Relaxed crystal structures

Ta5Al3C (P63/mcm), relaxed in r2SCAN:
{"group": "P6_3/mcm", "cell": {"a": 7.758, "c": 5.309}, "sites": [["Ta", "4d", "1/3", "2/3", 0], ["Ta", "6g", 0.2324, 0, 0.25], ["Al", "6g", 0.5913, 0, 0.25], ["C", "2b", 0, 0, 0]]}

TaAl3 (I4/mmm), relaxed in r2SCAN:
{"group": "I4/mmm", "cell": {"a": 3.833, "c": 8.494}, "sites": [["Ta", "2a", 0, 0, 0], ["Al", "2b", 0, 0, 0.5], ["Al", "4d", 0, 0.5, 0.25]]}

Ta3C2 (P-3m1), relaxed in r2SCAN:
{"group": "P-3m1", "cell": {"a": 3.125, "c": 30.16}, "sites": [["Ta", "2c", 0, 0, 0.1235], ["Ta", "2c", 0, 0, 0.2883], ["Ta", "2d", "1/3", "2/3", 0.0417], ["Ta", "2d", "1/3", "2/3", 0.2054], ["Ta", "2d", "1/3", "2/3", 0.459], ["Ta", "2d", "1/3", "2/3", 0.6235], ["C", "2c", 0, 0, 0.4191], ["C", "2d", "1/3", "2/3", 0.3323], ["C", "2d", "1/3", "2/3", 0.7544], ["C", "2d", "1/3", "2/3", 0.9165]]}

Ta3C2 (R-3m), relaxed in r2SCAN:
{"group": "R-3m", "cell": {"a": 3.134, "c": 22.409}, "sites": [["Ta", "3a", 0, 0, 0], ["Ta", "6c", 0, 0, 0.2206], ["C", "6c", 0, 0, 0.392]]}
